Relaxed structures: P4/mmm TiAl(110) on Fm-3m SrO(100)

4 cells of TiAl(110) on 5 of SrO(100), with [001] along [01-3]; the film is strained by +2.6% and +0.2% in the plane and −1.3% along its normal. The learned potential PET-MAD placed the film on the substrate, for up to three pairs of terminations. DFT then relaxed up to 6 Å on each side of the interface, with the rest of the substrate held and the rest of the film rigid, and the same atoms of each slab alone.

The interface (24 Al, 35 O, 35 Sr and 24 Ti atoms), relaxed in r2SCAN+rVV10:
118
Lattice="3.6408 7.2816 0 -7.2816 3.6408 0 0 0 43.2" pbc="T T F"
Sr 0 0 7.445
Sr -3.641 3.641 7.445
Sr 0 3.641 7.445
Sr -3.641 7.282 7.445
Sr 0 7.282 7.445
O -1.821 1.816 7.515
O -5.462 5.457 7.515
O -1.822 5.457 7.515
O 1.819 5.457 7.515
O -1.822 9.098 7.515
O -0.001 0.001 9.996
Sr -1.82 1.822 9.995
O -3.642 3.642 9.996
O -0.001 3.642 9.996
Sr -5.461 5.463 9.995
Sr -1.82 5.463 9.995
Sr 1.821 5.463 9.995
O -3.642 7.283 9.996
O -0.001 7.283 9.996
Sr -1.82 9.104 9.995
Sr 0 0 12.576
O -1.82 1.82 12.576
Sr -3.641 3.641 12.576
Sr 0 3.641 12.576
O -5.461 5.461 12.576
O -1.82 5.461 12.576
O 1.82 5.461 12.576
Sr -3.641 7.282 12.576
Sr 0 7.282 12.576
O -1.82 9.102 12.576
O 0 0 15.15
Sr -1.82 1.82 15.15
O -3.641 3.641 15.15
O 0 3.641 15.15
Sr -5.461 5.461 15.15
Sr -1.82 5.461 15.15
Sr 1.82 5.461 15.15
O -3.641 7.282 15.15
O 0 7.282 15.15
Sr -1.82 9.102 15.15
Sr 0 0 17.725
O -1.82 1.82 17.725
Sr -3.641 3.641 17.725
Sr 0 3.641 17.725
O -5.461 5.461 17.725
O -1.82 5.461 17.725
O 1.82 5.461 17.725
Sr -3.641 7.282 17.725
Sr 0 7.282 17.725
O -1.82 9.102 17.725
Sr -1.823 5.477 20.24
Sr 1.814 5.451 20.246
Sr -1.822 1.803 20.297
O -3.582 3.699 20.308
Sr -5.467 5.449 20.274
O 0.005 7.197 20.335
O 3.605 7.213 20.307
O -3.643 7.292 20.34
Sr -1.804 9.111 20.292
O -0.019 3.714 20.35
O -5.455 5.438 22.615
O -1.797 1.747 22.654
O -1.763 9.168 22.652
Sr -0.043 3.398 23.002
Sr -7.141 3.635 22.981
Sr -3.68 3.676 22.959
Sr -3.694 7.32 22.974
Sr 0.015 7.44 23.027
O 1.655 5.105 23.652
O -1.896 5.814 23.667
Ti 1.662 4.917 25.545
Ti -1.996 6.001 25.562
Al -4.847 5.385 25.972
Al -1.163 3.475 26.12
Al -2.929 9.088 26.063
Ti -0.31 0.815 26.173
Ti -3.885 2.712 26.168
Al 0.638 7.349 26.188
Al 0.7 2.715 27.926
Al -2.964 4.542 27.949
Ti -3.903 7.213 27.927
Ti -5.694 3.617 28.033
Ti -0.251 5.391 27.972
Al 2.474 6.281 27.985
Al -1.206 8.103 27.96
Ti -2.061 1.795 28.091
Al -1.138 3.611 29.947
Ti 1.579 4.495 29.947
Al -4.793 5.439 29.931
Ti -2.084 6.31 29.95
Al 0.642 7.211 29.938
Al -2.986 9.024 29.923
Ti -0.241 0.85 29.964
Ti -3.889 2.707 29.966
Ti -2.069 1.77 31.9
Al 0.662 2.68 31.903
Ti -5.709 3.591 31.9
Al -2.979 4.5 31.903
Ti -0.248 5.411 31.9
Al 2.482 6.321 31.903
Ti -3.889 7.231 31.9
Al -1.159 8.141 31.903
Ti -0.247 0.858 33.833
Ti -3.888 2.678 33.833
Ti 1.573 4.498 33.833
Ti -2.067 6.319 33.833
Al -1.158 3.591 33.879
Al -4.799 5.411 33.879
Al 0.662 7.231 33.879
Al -2.979 9.052 33.879
Ti -2.071 1.77 35.776
Al 0.658 2.68 35.787
Ti -5.712 3.59 35.776
Al -2.982 4.5 35.787
Ti -0.251 5.411 35.776
Al 2.479 6.321 35.787
Ti -3.892 7.231 35.776
Al -1.162 8.141 35.787

The strained slab of P4/mmm TiAl(110) alone (24 Al and 24 Ti atoms), relaxed in r2SCAN+rVV10:
48
Lattice="3.6408 7.2816 0 -7.2816 3.6408 0 0 0 23.04" pbc="T T F"
Ti -0.251 0.855 6.675
Ti -3.891 2.674 6.675
Al -1.16 3.585 6.66
Ti 1.571 4.495 6.675
Al -4.801 5.404 6.66
Ti -2.072 6.316 6.675
Al 0.66 7.225 6.66
Al -2.98 9.046 6.66
Al 0.661 2.674 8.542
Al -2.979 4.494 8.542
Al 2.482 6.315 8.542
Al -1.159 8.135 8.542
Ti -2.069 1.764 8.609
Ti -5.709 3.584 8.609
Ti -0.248 5.404 8.609
Ti -3.889 7.224 8.609
Ti -0.248 0.853 10.544
Ti -3.888 2.673 10.544
Al -1.158 3.584 10.533
Ti 1.573 4.494 10.543
Al -4.799 5.404 10.533
Ti -2.068 6.314 10.544
Al 0.663 7.224 10.533
Al -2.978 9.045 10.533
Ti -2.067 1.763 12.482
Al 0.663 2.673 12.486
Ti -5.708 3.583 12.482
Al -2.978 4.493 12.486
Ti -0.247 5.404 12.482
Al 2.484 6.314 12.486
Ti -3.887 7.224 12.482
Al -1.157 8.134 12.486
Ti -0.245 0.85 14.416
Ti -3.886 2.671 14.416
Ti 1.575 4.491 14.416
Ti -2.066 6.312 14.416
Al -1.157 3.583 14.461
Al -4.797 5.404 14.461
Al 0.664 7.224 14.461
Al -2.977 9.044 14.461
Ti -2.07 1.763 16.358
Al 0.66 2.673 16.369
Ti -5.711 3.583 16.358
Al -2.981 4.493 16.369
Ti -0.249 5.404 16.358
Al 2.481 6.314 16.369
Ti -3.89 7.224 16.358
Al -1.16 8.134 16.369
